Relaxed structures: Fm-3m TiN(100) on Fm-3m K2O(111)

12 cells of TiN(100) on 6 of K2O(111), with [011] along [10-1]; the film is strained by +1.9% and −4.9% in the plane and +0.8% along its normal. The learned potential PET-MAD placed the film on the substrate, for up to three pairs of terminations. DFT then relaxed up to 6 Å on each side of the interface, with the rest of the substrate held and the rest of the film rigid, and the same atoms of each slab alone.

The interface (60 K, 72 N, 30 O and 72 Ti atoms), relaxed in r2SCAN+rVV10:
234
Lattice="-8.9541 0 0 2.2385 -11.6317 0 0 0 43.2" pbc="T T F"
K -4.475 -10.348 6.525
K 0.002 -10.348 6.525
K -6.714 -6.471 6.525
K -2.237 -6.471 6.525
K -4.475 -2.593 6.525
K 0.002 -2.593 6.525
O -6.715 -9.053 7.571
O -2.238 -9.053 7.571
O -4.477 -5.176 7.571
O 0 -5.176 7.571
O -6.715 -1.298 7.571
O -2.238 -1.298 7.571
K -4.474 -7.759 8.479
K 0.003 -7.759 8.479
K -6.712 -3.881 8.479
K -2.235 -3.881 8.479
K -8.951 -0.004 8.479
K -4.474 -0.004 8.479
K -6.718 -9.05 10.303
K -2.241 -9.05 10.303
K -4.479 -5.173 10.303
K -0.002 -5.173 10.303
K -6.718 -1.296 10.303
K -2.241 -1.296 10.303
O -4.474 -7.757 11.217
O 0.003 -7.757 11.217
O -6.713 -3.88 11.217
O -2.236 -3.88 11.217
O -8.951 -0.002 11.217
O -4.474 -0.002 11.217
K -4.477 -10.339 12.113
K 0 -10.339 12.113
K -6.716 -6.462 12.113
K -2.239 -6.462 12.113
K -4.477 -2.585 12.113
K 0 -2.585 12.113
K -4.477 -7.754 13.941
K 0 -7.754 13.941
K -6.716 -3.877 13.941
K -2.239 -3.877 13.941
K -4.477 0 13.941
K 0 0 13.941
O -4.477 -10.339 14.855
O 0 -10.339 14.855
O -6.716 -6.462 14.855
O -2.239 -6.462 14.855
O -4.477 -2.585 14.855
O 0 -2.585 14.855
K -6.716 -9.047 15.769
K -2.239 -9.047 15.769
K -4.477 -5.17 15.769
K 0 -5.17 15.769
K -6.716 -1.292 15.769
K -2.239 -1.292 15.769
K -4.477 -10.339 17.596
K 0 -10.339 17.596
K -6.716 -6.462 17.596
K -2.239 -6.462 17.596
K -4.477 -2.585 17.596
K 0 -2.585 17.596
O -6.713 -9.046 18.491
O -2.24 -9.05 18.495
O -4.474 -5.168 18.488
O -0.002 -5.166 18.491
O -6.711 -1.293 18.491
O -2.241 -1.296 18.494
K -6.711 -11.623 19.381
K -2.239 -11.625 19.392
K -4.486 -7.756 19.386
K 0.012 -7.755 19.383
K -6.721 -3.884 19.378
K -2.231 -3.886 19.39
K -2.235 -9.014 21.219
K -4.48 -5.163 21.206
K 0.006 -5.182 21.238
K -6.714 -1.316 21.211
K -2.233 -1.301 21.204
K -6.714 -9.047 21.259
O 0.007 -7.752 22.05
O -4.473 -7.726 22.067
O -6.712 -3.885 22.062
O -2.236 -3.879 22.097
O -4.474 -0.008 22.093
O 0.004 -0.028 22.053
K -4.434 -10.38 23.013
K -0.037 -10.37 23.022
K -6.692 -6.437 23.031
K -2.259 -6.424 23.043
K -4.456 -2.585 23.024
K -0.011 -2.578 22.994
N -6.774 -11.066 25.948
N -3.8 -11.064 25.921
N -0.794 -11.066 25.922
N -6.593 -8.165 25.927
N -3.596 -8.172 25.949
N -6.402 -5.275 25.923
N -3.419 -5.272 25.921
N -0.439 -5.27 25.912
N -6.21 -2.352 25.913
N -3.241 -2.35 25.906
N -0.243 -2.353 25.903
N -0.626 -8.172 25.958
Ti -5.199 -9.612 26.148
Ti -2.2 -9.616 26.134
Ti -4.991 -6.724 26.122
Ti 0.939 -6.73 26.132
Ti -7.786 -3.814 26.099
Ti -4.828 -3.821 26.125
Ti -1.849 -3.817 26.079
Ti -7.615 -0.891 26.112
Ti -4.629 -0.882 26.1
Ti -1.637 -0.891 26.111
Ti 0.792 -9.609 26.151
Ti -2.018 -6.723 26.168
Ti -6.776 -11.081 28.149
Ti -3.79 -11.078 28.141
Ti -0.807 -11.081 28.142
N -5.192 -9.623 28.122
N -2.205 -9.624 28.115
N 0.781 -9.623 28.125
N -5.002 -6.713 28.111
N -2.019 -6.714 28.132
N 0.961 -6.714 28.114
Ti -6.407 -5.267 28.137
Ti -3.417 -5.257 28.143
Ti -0.431 -5.25 28.137
N -7.799 -3.806 28.092
N -4.819 -3.808 28.104
N -1.835 -3.806 28.085
Ti -6.215 -2.35 28.131
Ti -3.23 -2.351 28.124
Ti -0.25 -2.36 28.123
N -7.616 -0.901 28.099
N -4.631 -0.899 28.094
N -1.644 -0.901 28.098
Ti -6.587 -8.161 28.155
Ti -3.607 -8.173 28.157
Ti -0.621 -8.172 28.162
Ti -5.19 -9.623 30.21
Ti -2.206 -9.626 30.21
Ti 0.78 -9.624 30.213
Ti -5.005 -6.715 30.208
Ti -2.019 -6.713 30.212
Ti 0.967 -6.713 30.207
Ti -7.802 -3.806 30.197
Ti -4.817 -3.805 30.2
Ti -1.832 -3.805 30.197
Ti -7.615 -0.901 30.202
Ti -4.63 -0.9 30.199
Ti -1.646 -0.902 30.199
N -6.775 -11.079 30.27
N -3.79 -11.078 30.267
N -0.806 -11.079 30.267
N -6.589 -8.168 30.273
N -3.604 -8.169 30.274
N -0.619 -8.169 30.277
N -6.403 -5.259 30.265
N -3.419 -5.259 30.268
N -0.434 -5.259 30.265
N -6.216 -2.354 30.262
N -3.231 -2.353 30.259
N -0.246 -2.354 30.259
N -5.189 -9.623 32.349
N -2.204 -9.623 32.349
N 0.781 -9.623 32.349
N -5.002 -6.715 32.349
N -2.017 -6.715 32.349
N 0.967 -6.715 32.349
N -7.8 -3.807 32.349
N -4.815 -3.807 32.349
N -1.831 -3.807 32.349
N -7.614 -0.899 32.349
N -4.629 -0.899 32.349
N -1.644 -0.899 32.349
Ti -6.776 -11.077 32.382
Ti -3.792 -11.077 32.382
Ti -0.807 -11.077 32.382
Ti -6.59 -8.169 32.382
Ti -3.605 -8.169 32.382
Ti -0.62 -8.169 32.382
Ti -6.403 -5.261 32.382
Ti -3.418 -5.261 32.382
Ti -0.434 -5.261 32.382
Ti -6.216 -2.353 32.382
Ti -3.232 -2.353 32.382
Ti -0.247 -2.353 32.382
N -6.775 -11.078 34.493
N -3.79 -11.078 34.493
N -0.805 -11.078 34.493
Ti -5.192 -9.624 34.47
Ti -2.207 -9.624 34.47
Ti 0.778 -9.624 34.47
N -6.588 -8.17 34.493
N -3.603 -8.17 34.493
N -0.619 -8.17 34.493
Ti -5.005 -6.716 34.47
Ti -2.02 -6.716 34.47
Ti 0.964 -6.716 34.47
N -6.402 -5.262 34.493
N -3.417 -5.262 34.493
N -0.432 -5.262 34.493
Ti -7.803 -3.808 34.47
Ti -4.819 -3.808 34.47
Ti -1.834 -3.808 34.47
N -6.215 -2.354 34.493
N -3.23 -2.354 34.493
N -0.245 -2.354 34.493
Ti -7.617 -0.9 34.47
Ti -4.632 -0.9 34.47
Ti -1.647 -0.9 34.47
Ti -6.775 -11.078 36.49
Ti -3.79 -11.078 36.49
Ti -0.806 -11.078 36.49
Ti -6.588 -8.17 36.49
Ti -3.604 -8.17 36.49
Ti -0.619 -8.17 36.49
Ti -6.402 -5.262 36.49
Ti -3.417 -5.262 36.49
Ti -0.432 -5.262 36.49
Ti -6.215 -2.354 36.49
Ti -3.231 -2.354 36.49
Ti -0.246 -2.354 36.49
N -5.186 -9.621 36.696
N -2.202 -9.621 36.696
N 0.783 -9.621 36.696
N -5 -6.713 36.696
N -2.015 -6.713 36.696
N 0.97 -6.713 36.696
N -7.798 -3.805 36.696
N -4.813 -3.805 36.696
N -1.829 -3.805 36.696
N -7.611 -0.898 36.696
N -4.627 -0.898 36.696
N -1.642 -0.898 36.696

The strained slab of Fm-3m TiN(100) alone (72 N and 72 Ti atoms), relaxed in r2SCAN+rVV10:
144
Lattice="-8.9541 0 0 2.2385 -11.6317 0 0 0 24" pbc="T T F"
N -6.775 -11.076 6.629
N -3.79 -11.076 6.629
N -0.805 -11.076 6.629
N -6.588 -8.168 6.629
N -3.603 -8.168 6.629
N -0.619 -8.168 6.629
N -6.402 -5.26 6.629
N -3.417 -5.26 6.629
N -0.432 -5.26 6.629
N -6.215 -2.352 6.629
N -3.23 -2.353 6.629
N -0.246 -2.353 6.629
Ti -5.189 -9.622 6.822
Ti -2.205 -9.622 6.822
Ti 0.78 -9.622 6.822
Ti -5.003 -6.714 6.822
Ti -2.018 -6.714 6.822
Ti 0.967 -6.714 6.822
Ti -7.801 -3.806 6.822
Ti -4.816 -3.806 6.822
Ti -1.831 -3.806 6.822
Ti -7.614 -0.898 6.822
Ti -4.63 -0.898 6.822
Ti -1.645 -0.899 6.822
Ti -6.775 -11.076 8.849
Ti -3.789 -11.076 8.849
Ti -0.805 -11.076 8.849
N -5.189 -9.622 8.804
N -2.204 -9.622 8.804
N 0.78 -9.622 8.804
Ti -6.588 -8.168 8.849
Ti -3.603 -8.168 8.849
Ti -0.619 -8.168 8.849
N -5.002 -6.714 8.804
N -2.018 -6.714 8.804
N 0.967 -6.714 8.804
Ti -6.402 -5.26 8.849
Ti -3.417 -5.26 8.849
Ti -0.431 -5.259 8.849
N -7.8 -3.806 8.804
N -4.816 -3.806 8.804
N -1.831 -3.806 8.804
Ti -6.215 -2.352 8.848
Ti -3.23 -2.352 8.849
Ti -0.246 -2.352 8.849
N -7.614 -0.898 8.804
N -4.63 -0.898 8.804
N -1.644 -0.898 8.804
Ti -5.189 -9.622 10.899
Ti -2.204 -9.621 10.899
Ti 0.781 -9.622 10.899
Ti -5.002 -6.714 10.899
Ti -2.017 -6.714 10.899
Ti 0.967 -6.714 10.899
Ti -7.8 -3.806 10.899
Ti -4.816 -3.806 10.899
Ti -1.831 -3.806 10.899
Ti -7.614 -0.898 10.899
Ti -4.629 -0.898 10.899
Ti -1.644 -0.898 10.899
N -6.774 -11.076 10.971
N -3.789 -11.076 10.971
N -0.805 -11.076 10.971
N -6.588 -8.168 10.971
N -3.603 -8.168 10.971
N -0.618 -8.168 10.971
N -6.401 -5.26 10.971
N -3.416 -5.26 10.971
N -0.432 -5.26 10.971
N -6.215 -2.352 10.971
N -3.23 -2.352 10.971
N -0.245 -2.352 10.971
Ti -6.775 -11.075 13.083
Ti -3.791 -11.075 13.083
Ti -0.806 -11.075 13.083
N -5.188 -9.622 13.05
N -2.203 -9.622 13.05
N 0.782 -9.622 13.05
Ti -6.589 -8.167 13.083
Ti -3.604 -8.167 13.083
Ti -0.619 -8.167 13.083
N -5.001 -6.714 13.05
N -2.016 -6.714 13.05
N 0.968 -6.714 13.05
Ti -6.402 -5.26 13.083
Ti -3.417 -5.26 13.083
Ti -0.433 -5.26 13.083
N -7.799 -3.806 13.05
N -4.815 -3.806 13.05
N -1.83 -3.806 13.05
Ti -6.216 -2.352 13.083
Ti -3.231 -2.352 13.083
Ti -0.246 -2.352 13.083
N -7.613 -0.898 13.05
N -4.628 -0.898 13.05
N -1.643 -0.898 13.05
N -6.774 -11.076 15.194
N -3.789 -11.076 15.194
N -0.804 -11.076 15.194
Ti -5.191 -9.623 15.171
Ti -2.206 -9.623 15.171
Ti 0.779 -9.623 15.171
N -6.587 -8.168 15.194
N -3.602 -8.168 15.194
N -0.618 -8.168 15.194
Ti -5.004 -6.715 15.171
Ti -2.019 -6.715 15.171
Ti 0.965 -6.715 15.171
N -6.401 -5.26 15.194
N -3.416 -5.26 15.194
N -0.431 -5.26 15.194
Ti -7.802 -3.807 15.171
Ti -4.818 -3.807 15.171
Ti -1.833 -3.807 15.171
N -6.214 -2.353 15.194
N -3.229 -2.353 15.194
N -0.245 -2.353 15.194
Ti -7.616 -0.899 15.171
Ti -4.631 -0.899 15.171
Ti -1.646 -0.899 15.171
Ti -6.774 -11.077 17.191
Ti -3.789 -11.077 17.191
Ti -0.805 -11.077 17.191
Ti -6.588 -8.169 17.191
Ti -3.603 -8.169 17.191
Ti -0.618 -8.169 17.191
Ti -6.401 -5.261 17.191
Ti -3.416 -5.261 17.191
Ti -0.432 -5.261 17.191
Ti -6.214 -2.353 17.191
Ti -3.23 -2.353 17.191
Ti -0.245 -2.353 17.191
N -5.186 -9.62 17.397
N -2.201 -9.62 17.397
N 0.784 -9.62 17.397
N -4.999 -6.712 17.397
N -2.014 -6.712 17.397
N 0.97 -6.712 17.397
N -7.797 -3.804 17.397
N -4.812 -3.804 17.397
N -1.828 -3.804 17.397
N -7.611 -0.896 17.397
N -4.626 -0.896 17.397
N -1.641 -0.896 17.397
